Relaxed surfaces of GaInW3O12 (P213)

Miller indices refer to the conventional cell with roughly a = 10.8 Å. A slab's termination, or an adsorbate's site, needn't be the most stable one. Unless it was free, the lattice is the bulk crystal's, which may come from another functional.

A (201) slab (12 Ga, 12 In, 144 O and 36 W atoms), relaxed in PBEsol with the first 142 atoms held:
204
Lattice="10.7549 0 0 0 24.0487 0 0 0 33.3052" pbc="T T F"
O 4.841 13.551 11.569
O 8.014 6.737 11.729
O 0.148 18.11 11.692
O 5.525 10.748 11.994
O 2.637 22.121 11.957
O 10.219 15.307 12.116
O 9.62 8.974 12.18
W 8.54 15.889 12.223
O 5.878 2.524 12.305
In 6.613 12.577 12.297
O 7.755 22.623 12.31
O 10.226 20.801 12.37
In 4.142 6.467 12.493
O 7.509 14.471 12.455
O 10.607 23.732 12.473
W 10.443 1.438 12.716
O 8.715 1.851 12.835
O 8.377 11.544 12.783
O 2.741 12.128 12.972
W 0.312 19.358 12.951
Ga 3.629 20.862 13.105
O 5.018 22.259 13.101
O 2.04 19.7 13.209
O 7.753 4.264 13.332
W 7.592 6.034 13.308
W 9.542 10.331 13.33
O 0.36 11.13 13.549
O 1.781 16.462 13.459
O 3.596 4.702 13.591
W 6.591 22.914 13.609
O 5.914 6.469 13.709
O 8.379 16.932 13.654
Ga 7.125 2.465 13.827
O 3.246 7.729 13.914
O 6.513 0.599 14.004
O 4.877 19.68 14.066
O 0.529 1.84 14.219
O 5.906 12.589 14.277
O 10.254 18.798 14.43
O 1.135 13.831 14.491
O 8.624 6.7 14.581
Ga 1.748 11.965 14.668
O 0.536 7.96 14.786
O 3.002 21.546 14.842
O 5.737 3.3 14.947
O 8.974 9.727 14.904
W 1.213 15.564 14.887
O 7.158 22.016 15.037
W 4.164 4.099 15.166
W 2.215 8.395 15.187
O 2.376 10.165 15.163
O 7.417 18.778 15.286
O 10.395 16.219 15.394
Ga 9.007 17.616 15.39
O 8.118 2.302 15.523
W 5.69 19.12 15.545
O 3 2.885 15.712
O 3.338 12.579 15.66
W 5.065 12.991 15.779
In 9.52 7.962 16.003
O 5.229 14.746 16.022
O 2.131 24.007 16.041
O 4.849 17.677 16.125
In 1.235 1.853 16.198
O 0.5 11.905 16.191
O 2.378 15.855 16.185
O 4.242 5.455 16.316
W 3.163 22.589 16.272
O 4.841 23.171 16.379
O 0.148 3.681 16.502
O 8.014 16.357 16.538
O 2.637 7.692 16.767
O 5.525 20.368 16.803
O 10.219 0.878 16.926
W 8.54 1.459 17.033
O 9.62 18.594 16.989
O 7.755 8.194 17.12
O 5.878 12.143 17.114
In 6.613 22.196 17.107
O 10.226 6.372 17.18
O 7.509 0.042 17.265
O 10.607 9.303 17.283
In 4.142 16.086 17.303
W 10.443 11.058 17.526
O 8.715 11.47 17.645
O 8.377 21.164 17.593
W 0.312 4.928 17.76
O 2.741 21.747 17.782
Ga 3.629 6.433 17.915
O 5.018 7.83 17.911
O 2.04 5.271 18.019
O 7.753 13.884 18.142
W 7.592 15.654 18.118
W 9.542 19.95 18.139
O 1.781 2.033 18.269
W 6.591 8.484 18.419
O 3.596 14.322 18.401
O 0.36 20.749 18.359
O 8.379 2.503 18.464
O 5.914 16.088 18.519
Ga 7.125 12.084 18.637
O 3.246 17.349 18.724
O 6.513 10.218 18.814
O 4.877 5.25 18.876
O 0.529 11.46 19.029
O 5.906 22.208 19.086
O 10.254 4.369 19.239
O 1.135 23.45 19.301
O 8.624 16.319 19.391
Ga 1.748 21.584 19.478
O 0.536 17.58 19.596
W 1.213 1.135 19.696
O 3.002 7.117 19.651
O 8.974 19.346 19.714
O 7.158 7.587 19.846
O 5.737 12.919 19.756
W 4.164 13.718 19.976
W 2.215 18.014 19.997
O 2.376 19.785 19.973
O 7.417 4.349 20.096
O 10.395 1.79 20.204
Ga 9.007 3.187 20.2
O 8.118 11.921 20.333
W 5.69 4.691 20.354
O 3 12.505 20.522
O 3.338 22.198 20.47
W 5.065 22.61 20.589
O 5.229 0.317 20.832
In 9.52 17.582 20.812
O 4.849 3.248 20.935
O 2.131 9.578 20.85
O 2.378 1.426 20.995
In 1.235 11.472 21.008
O 0.5 21.525 21.001
W 3.163 8.16 21.082
O 4.242 15.074 21.125
O 4.841 8.741 21.189
O 8.014 1.928 21.348
O 0.148 13.301 21.312
O 5.525 5.938 21.613
O 2.637 17.311 21.576
O 10.219 10.498 21.736
O 9.816 0.373 6.825
W 10.599 0.369 8.344
O 1.136 23.215 8.304
O 0.645 2.004 8.603
O 2.142 6.738 8.665
O 5.101 9.978 9.271
O 3.361 22.01 9.29
O 6.107 3.1 9.534
O 9.415 23.91 9.68
O 1.214 4.392 9.869
Ga 1.716 2.388 10.05
W 1.279 6.16 10.019
O 10.376 7.068 10.058
O 2.895 12.027 10.168
O 0.559 21.669 10.24
O 7.6 9.078 10.293
W 2.112 22.671 10.259
O 2.093 0.447 10.435
O 3.42 2.874 10.555
Ga 8.983 7.95 10.745
W 5.828 9.453 10.719
O 8.111 16.753 10.799
W 5.131 3.38 10.907
O 2.213 14.653 11.069
In 9.621 22.47 11.14
O 5.223 5.155 11.236
O 4.96 8.037 11.315
O 0.437 2.413 11.447
O 2.28 6.508 11.466
W 3.115 13.083 11.487
In 1.129 16.264 11.519
In 6.507 7.785 21.787
W 8.493 10.966 21.818
O 7.658 17.541 21.839
O 5.814 21.636 21.858
O 10.337 16.012 21.99
O 10.6 18.894 22.069
In 4.243 1.578 22.166
O 7.591 9.396 22.236
W 10.509 20.668 22.398
O 2.734 7.296 22.506
W 0.45 14.596 22.586
Ga 3.605 16.099 22.56
O 8.797 21.175 22.75
O 7.47 23.602 22.87
W 7.49 1.377 23.046
O 2.223 14.97 23.012
O 5.936 2.379 23.065
O 8.272 12.022 23.137
O 4.998 16.981 23.247
W 6.656 17.888 23.287
Ga 7.093 21.66 23.255
O 6.591 19.656 23.436
O 4.038 0.138 23.625
O 0.73 20.948 23.772
O 8.738 2.038 24.015
O 10.478 14.07 24.034
O 7.52 17.311 24.64
O 6.022 22.044 24.702
O 6.513 0.834 25.002
W 5.222 23.679 24.961
O 4.439 23.676 26.48

A (221) slab (12 Ga, 12 In, 144 O and 36 W atoms), relaxed in PBEsol with the first 84 atoms held:
204
Lattice="15.2097 0 0 7.6049 22.8146 0 0 0 27.6319" pbc="T T F"
O 5.724 0.084 11.589
O 13.884 2.874 11.62
O 3.902 6.43 11.646
O 1.426 2.708 11.667
O 13.288 5.666 11.933
W 12.486 11.173 12.003
O 10.985 19.044 11.954
O 6.725 2.942 12.063
In 7.605 15.792 12.131
O 18.398 20.72 12.205
O 15.11 0.498 12.292
O 15.035 8.169 12.268
Ga 8.935 10.52 12.448
O 9.539 3.482 12.48
O 18.373 17.275 12.454
W 16.588 8.931 12.637
O 7.109 9.802 12.641
O 10.799 11.146 12.563
O 4.286 10.46 12.717
W 13.423 4.127 12.793
O 15.632 13.037 12.811
O 8.738 17.411 12.846
O 3.977 2.241 12.902
W 2.424 3.065 13.094
O 5.857 16.387 13.135
O 13.902 17.585 13.092
In 5.858 1.37 13.246
O 2.667 4.812 13.336
O 13.652 11.145 13.347
O 12.287 8.187 13.36
O 9.473 8.869 13.376
W 10.062 18.464 13.361
O 7.879 0.694 13.52
O 17.587 7.756 13.522
W 5.589 9.568 13.538
O 16.345 10.441 13.546
O 11.903 3.746 13.638
Ga 3.802 6.4 13.613
O 10.346 6.06 13.7
O 5.129 7.855 13.662
O 8.219 14.499 13.669
W 19.649 17.284 13.695
O 20.76 21.853 13.808
W 14.573 0.087 13.936
O 5.36 5.234 13.933
O 14.726 4.306 13.992
W 10.699 7.77 14.046
O 8.666 11.641 14.048
O 20.167 18.961 13.985
Ga 10.077 4.183 14.24
In 19.012 20.759 14.215
Ga 15.21 11.851 14.329
O 9.373 19.793 14.319
O 11.133 17.494 14.4
O 1.639 2.381 14.536
O 8.213 4.742 14.543
O 12.771 19.903 14.54
O 12.715 22.758 14.594
O 17.374 19.445 14.669
O 17.879 22.467 14.677
O 14.055 1.575 14.765
W 8.95 0.796 14.938
O 6.241 2.656 14.925
W 8.313 13.188 14.853
O 8.244 22.115 14.895
O 9.639 2.432 15.028
W 6.526 4.411 14.996
In 13.154 17.848 15.038
O 5.724 10.224 15.174
O 13.884 13.013 15.205
O 19.112 16.569 15.231
O 16.635 12.848 15.252
O 3.38 6.369 15.539
O 13.288 15.806 15.518
O 6.725 13.081 15.648
W 12.486 21.313 15.588
In 15.21 3.117 15.716
O 10.793 8.045 15.79
O 15.11 10.638 15.877
O 15.035 18.309 15.853
O 10.768 4.6 16.039
Ga 8.935 20.66 16.033
O 9.539 13.622 16.065
O 10.799 21.285 16.148
O 12.571 2.1 7.235
O 20.589 22.149 7.306
O 9.647 22.074 7.436
O 9.26 16.103 7.855
O 6.066 15.671 8.092
O 20.656 18.47 8.153
In 21.094 20.411 8.245
W 12.396 0.774 8.288
O 10.797 9.333 8.34
In 7.619 5.719 8.469
O 10.571 0.614 8.608
O 7.627 12.922 8.753
O 7.144 0.085 8.898
O 3.1 6.723 8.944
O 11.773 15.21 8.936
O 8.918 7.263 9.002
O 7.667 20.868 9.03
W 20.67 16.884 9.118
W 9.146 21.909 9.059
O 4.278 0.409 9.187
W 10.279 16.288 9.207
O 10.714 18.061 9.235
Ga 8.927 0.245 9.326
O 5.88 6.219 9.488
W 10.17 8.394 9.635
O 18.991 16.322 9.619
O 1.043 0.719 9.713
O 13.506 1.063 9.659
O 19.711 21.025 9.709
In 13.186 14.141 9.845
O 12.919 20.658 9.816
O 15.127 13.428 9.883
O 16.787 21.302 9.881
W 13.24 22.432 9.873
O 8.263 4.261 9.989
W 4.378 7.055 10.045
O 10.286 20.864 9.99
O 4.705 8.844 10.063
O 5.363 11.807 10.128
O 18.046 18.71 10.149
Ga 11.522 19.428 10.21
W 6.952 12.677 10.307
O 11.518 7.398 10.363
O 13.116 18.165 10.396
O 6.532 17.046 10.515
W 18.229 20.418 10.492
O 8.822 1.453 10.672
In 3.816 10.595 10.706
O 9.365 15.829 10.659
O 9.445 9.498 10.833
O 17.577 12.221 10.793
Ga 17.681 16.806 10.817
O 15.895 17.406 10.843
Ga 15.17 1.686 10.897
O 12.863 9.786 10.958
O 12.557 12.635 10.975
O 17.329 9.372 11.062
O 6.654 14.282 11.081
W 16.35 13.41 11.234
W 8.313 3.071 11.294
O 8.2 11.866 11.298
O 17.108 15.025 11.281
O 13.755 15.499 11.273
W 14.194 17.215 11.41
In 13.156 7.723 11.551
O 15.8 7.278 15.74
O 7.051 19.898 16.112
W 16.658 18.897 16.227
O 19.382 20.562 16.264
O 8.16 0.381 16.545
O 16.479 4.547 16.488
W 17.035 6.267 16.47
O 19.151 12.187 16.488
W 13.573 14.268 16.495
O 13.536 4.126 16.614
O 6.308 4.899 16.624
W 17.644 13.156 16.722
In 5.87 11.571 16.858
O 12.302 18.394 16.881
O 9.472 18.997 16.865
O 17.561 17.648 17.025
O 18.152 14.885 17.109
Ga 19.32 16.321 17.107
W 20.765 19.68 17.08
O 13.578 21.307 17.076
O 15.528 1.743 17.225
Ga 15.298 21.63 17.241
W 12 4.668 17.334
O 7.8 10.869 17.285
O 15.032 14.742 17.298
O 20.209 17.958 17.329
O 12.781 9.746 17.404
O 16.46 20.318 17.415
O 3.121 0.927 17.544
W 14.297 10.762 17.475
O 12.01 14.263 17.464
O 10.234 16.195 17.484
O 5.632 15.399 17.631
W 10.699 17.937 17.638
O 8.648 21.702 17.562
Ga 10.17 14.28 17.741
In 11.493 8.276 17.768
O 13.843 12.46 17.763
W 1.471 0.599 18.031
O 12.04 6.373 18.053
O 17.295 6.841 18.103
O 16.862 12.476 18.073
O 10.084 12.418 18.391
O 11.537 3.556 18.549
O 8.392 14.498 18.458
O 10.02 9.385 18.594
W 9.07 10.949 18.591
O 6.016 12.691 18.613
O 20.957 20.405 18.609
O 15.297 10.16 18.736
W 6.618 14.388 18.781
O 10.824 18.347 19.291
O 1.385 0.77 19.764
O 8.286 11.062 20.1
O 6.301 14.878 20.382

A (110) slab (8 Ga, 8 In, 96 O and 24 W atoms), relaxed in PBEsol with the first 98 atoms held:
136
Lattice="10.7549 0 0 0 15.2097 0 0 0 33.8646" pbc="T T F"
O 2.04 6.47 11.738
O 7.755 9.527 11.81
O 3.338 14.148 11.812
W 1.213 2.016 12.022
Ga 3.629 7.605 12.007
O 0.5 13.342 12.102
W 5.065 14.501 12.055
O 10.607 10.527 12.315
O 5.018 8.931 12.445
O 4.877 6.179 12.545
O 10.254 5.228 12.611
O 10.395 2.476 12.71
O 5.229 0.88 12.84
Ga 9.007 3.802 13.149
W 6.591 9.392 13.134
W 10.443 12.116 13.101
O 5.878 13.275 13.053
O 2.378 1.881 13.346
O 8.715 12.469 13.344
O 7.417 4.938 13.417
O 8.014 2.245 13.84
W 5.69 5.181 13.771
O 4.849 3.628 13.865
O 3.002 7.704 13.871
O 6.513 10.911 14.057
O 7.158 8.089 14.204
In 4.142 1.747 14.479
Ga 7.125 12.738 14.479
O 7.753 14.601 14.578
O 0.529 12.021 14.653
O 9.62 4.225 14.975
O 3.596 14.935 14.963
W 7.592 1.079 15.116
O 5.525 5.966 15.359
O 5.914 1.364 15.634
W 3.163 8.242 15.558
O 4.841 8.76 15.843
O 2.131 9.66 15.787
O 5.737 13.176 15.805
O 8.118 12.047 16.036
O 3.246 2.495 16.226
In 6.613 7.605 16.226
W 4.164 13.864 16.266
O 8.377 6.472 16.36
O 3 12.54 16.401
O 8.624 1.307 16.534
W 9.542 5.148 16.495
In 1.235 11.407 16.535
O 2.741 6.965 16.724
O 10.219 10.253 16.917
O 0.36 5.836 16.955
O 7.509 9.352 16.974
O 0.536 2.438 17.127
W 8.54 10.77 17.203
O 0.148 13.046 17.401
W 2.215 2.724 17.644
O 8.974 4.077 17.798
O 4.242 14.788 17.786
O 5.906 6.991 18.107
O 2.376 4.411 18.182
In 9.52 2.056 18.281
Ga 1.748 6.274 18.281
O 1.781 10.923 18.556
O 1.135 8.101 18.704
O 10.226 0.174 18.896
O 2.637 1.557 18.921
O 8.379 11.308 18.89
W 0.312 13.831 18.99
O 2.04 14.074 19.343
O 7.755 1.922 19.415
O 3.338 6.543 19.417
Ga 3.629 0 19.612
W 1.213 9.62 19.627
O 0.5 5.737 19.707
W 5.065 6.897 19.66
O 10.607 2.922 19.92
O 5.018 1.326 20.05
O 4.877 13.784 20.149
O 10.254 12.833 20.216
O 10.395 10.081 20.315
O 5.229 8.485 20.445
W 6.591 1.787 20.739
W 10.443 4.511 20.705
O 5.878 5.67 20.658
Ga 9.007 11.407 20.753
O 8.715 4.864 20.949
O 2.378 9.486 20.951
O 7.417 12.543 21.022
O 8.014 9.85 21.444
W 5.69 12.786 21.376
O 3.002 0.099 21.476
O 4.849 11.233 21.47
O 6.513 3.307 21.662
O 7.158 0.484 21.809
Ga 7.125 5.133 22.084
In 4.142 9.352 22.084
O 7.753 6.997 22.183
O 0.529 4.417 22.258
O 10.246 11.894 7.251
O 3.191 10.402 8.388
O 8.835 13.973 8.394
W 9.974 12.715 8.754
O 0.789 13.504 9.302
O 0.625 9.876 9.445
O 0.133 5.485 9.783
W 2.342 10.264 9.86
O 9.169 11.583 9.977
O 5.866 14.602 10.546
In 9.64 9.702 10.647
O 2.393 11.857 10.693
O 3.037 8.849 10.803
Ga 1.786 13.823 10.826
O 1.246 0.489 11.049
O 1.733 3.32 11.032
O 10.146 7.785 11.205
W 0.3 6.223 11.31
W 7.538 8.693 22.75
O 3.468 7.57 22.949
O 5.628 13.572 22.983
W 3.082 0.532 23.205
O 5.559 5.501 23.275
O 5.844 9.098 23.278
O 1.919 1.861 23.609
O 8.082 4.38 23.597
O 4.745 1.093 23.668
In 6.59 0.164 23.809
In 1.283 3.729 24.038
W 4.111 6.24 24.008
O 8.551 8.947 24.107
O 2.662 14.351 24.117
O 2.8 4.996 24.343
O 7.983 1.56 24.517
W 8.548 3.252 24.891
O 10.365 3.365 25.115
O 4.569 6.916 25.507
O 7.808 3.756 26.345
